Relaxed surfaces of K3TaTe4 (Cmc21)

Miller indices refer to the conventional cell with roughly a = 11.7 Å, b = 12.6 Å, c = 8.4 Å. A slab's termination, or an adsorbate's site, needn't be the most stable one. Unless it was free, the lattice is the bulk crystal's, which may come from another functional.

A (111) slab (12 K, 4 Ta and 16 Te atoms), relaxed in r2SCAN+rVV10 with the first 8 atoms held:
32
Lattice="8.5329 0 0 0.5173 11.9801 0 0 0 27.5728" pbc="T T F"
Te 1.115 10.252 12.771
Te 5.352 4.845 13.053
K 7.217 7.798 13.542
K 6.034 1.464 13.803
K 3.017 7.488 13.77
K 1.833 1.233 14.111
Te 1.011 4.663 14.523
Te 5.123 10.377 14.796
K 2.039 1.923 8.383
K 2.634 7.255 8.431
Te 1.683 10.587 8.498
Te 4.719 4.402 8.822
Te 8.251 6.435 10.296
K 7.169 10.906 10.276
Ta 6.539 4.513 10.712
Te 7.897 2.276 10.808
Ta 2.863 10.562 10.842
Te 4.581 8.607 10.883
Te 3.684 0.814 11.182
K 2.312 4.223 11.408
K 6.492 4.693 16.254
Te 7.951 0.499 16.524
Te 8.325 8.272 16.69
Ta 6.856 10.422 16.772
Te 3.704 2.417 16.909
Ta 2.167 4.533 16.896
Te 3.696 6.624 17.265
K 2.642 10.248 17.312
Te 0.336 4.374 18.781
Te 5.671 10.529 19.11
K 6.34 1.806 19.205
K 6.571 7.189 19.367

A (110) slab (12 K, 4 Ta and 16 Te atoms), relaxed in r2SCAN+rVV10:
32
Lattice="8.425 0 0 0 8.5329 0 0 0 31.47" pbc="T T F"
Te 1.073 0.12 7.742
Te 6.8 3.401 8.04
K 4.18 1.175 8.987
Ta 8.371 1.793 9.363
K 4.22 5.401 9.425
K 8.413 6.068 9.828
Te 1.809 3.184 10.631
Te 6.936 0.453 11.119
Te 2.767 7.509 11.832
Te 6.051 4.822 12.303
K 4.181 1.951 13.112
K 8.418 2.508 13.607
Ta 4.245 6.23 13.579
K 0.038 6.738 13.978
Te 2.726 4.619 14.962
Te 5.418 7.935 15.188
Te 1.206 0.598 16.282
Te 6.938 3.914 16.508
K 4.25 1.795 17.492
Ta 0.032 2.303 17.891
K 4.205 6.025 17.863
K 8.394 6.582 18.359
Te 1.839 3.711 19.167
Te 6.98 1.024 19.638
Te 2.723 8.079 20.351
Te 6.021 5.348 20.839
K 4.201 2.465 21.642
K 0.007 3.132 22.045
Ta 4.158 6.74 22.107
K 8.393 7.358 22.483
Te 2.587 5.132 23.43
Te 5.285 8.413 23.728

A (010) slab (12 K, 4 Ta and 16 Te atoms), relaxed in r2SCAN+rVV10:
32
Lattice="8.425 0 0 0 11.6958 0 0 0 27.2335" pbc="T T F"
K 8.413 2.609 8.014
K 8.413 9.087 8.014
Te 0.968 5.848 8.181
Te 6.201 0 8.443
K 4.127 5.848 9.757
Te 2.823 2.112 10.027
Te 2.823 9.584 10.027
Ta 4.33 0 10.284
Ta 8.353 5.848 10.593
Te 6.855 3.731 10.884
Te 6.855 7.965 10.884
K 0.131 0 11.195
Te 1.776 5.848 12.45
Te 5.407 0 12.69
K 4.083 3.229 13.157
K 4.083 8.467 13.157
K 8.295 3.229 14.076
K 8.295 8.467 14.076
Te 1.195 0 14.543
Te 5.989 5.848 14.784
K 4.344 0 16.038
Te 2.643 3.731 16.349
Te 2.643 7.965 16.349
Ta 4.141 5.848 16.64
Ta 0.118 0 16.949
Te 7.035 2.112 17.206
Te 7.035 9.584 17.206
K 8.34 5.848 17.477
Te 1.988 0 18.791
Te 5.181 5.848 19.053
K 4.2 2.609 19.22
K 4.2 9.087 19.22

A (001) slab (12 K, 4 Ta and 16 Te atoms), relaxed in r2SCAN+rVV10 with the first 13 atoms held:
32
Lattice="8.5329 0 0 -0.5173 8.5172 0 0 0 31.4926" pbc="T T F"
K 2.499 2.106 13.444
K 6.065 5.895 13.444
K 6.7 1.725 13.5
Ta 1.785 6.35 13.493
Te 0.08 7.955 14.677
Te 3.181 5.037 15.288
Te 4.605 0.774 16.205
Te 7.522 3.873 16.205
Ta 6.23 2.167 17.705
K 1.95 2.622 17.656
K 5.516 6.412 17.656
K 1.316 6.792 17.712
Te 7.936 0.562 18.89
Te 4.588 0.754 7.821
Te 7.541 3.892 7.821
Ta 6.237 2.161 9.264
K 1.959 2.58 9.28
K 5.559 6.406 9.28
K 1.273 6.832 9.325
Te 7.95 0.548 10.465
Te 4.834 3.481 11.068
Te 0.496 4.649 11.977
Te 3.405 7.74 11.977
Te 4.84 3.475 19.501
Te 0.434 4.652 20.42
Te 3.398 7.802 20.42
K 2.39 2.116 21.823
K 6.049 6.003 21.823
K 6.735 1.692 21.869
Ta 1.791 6.345 21.933
Te 0.116 7.921 23.177
Te 3.208 5.011 23.629
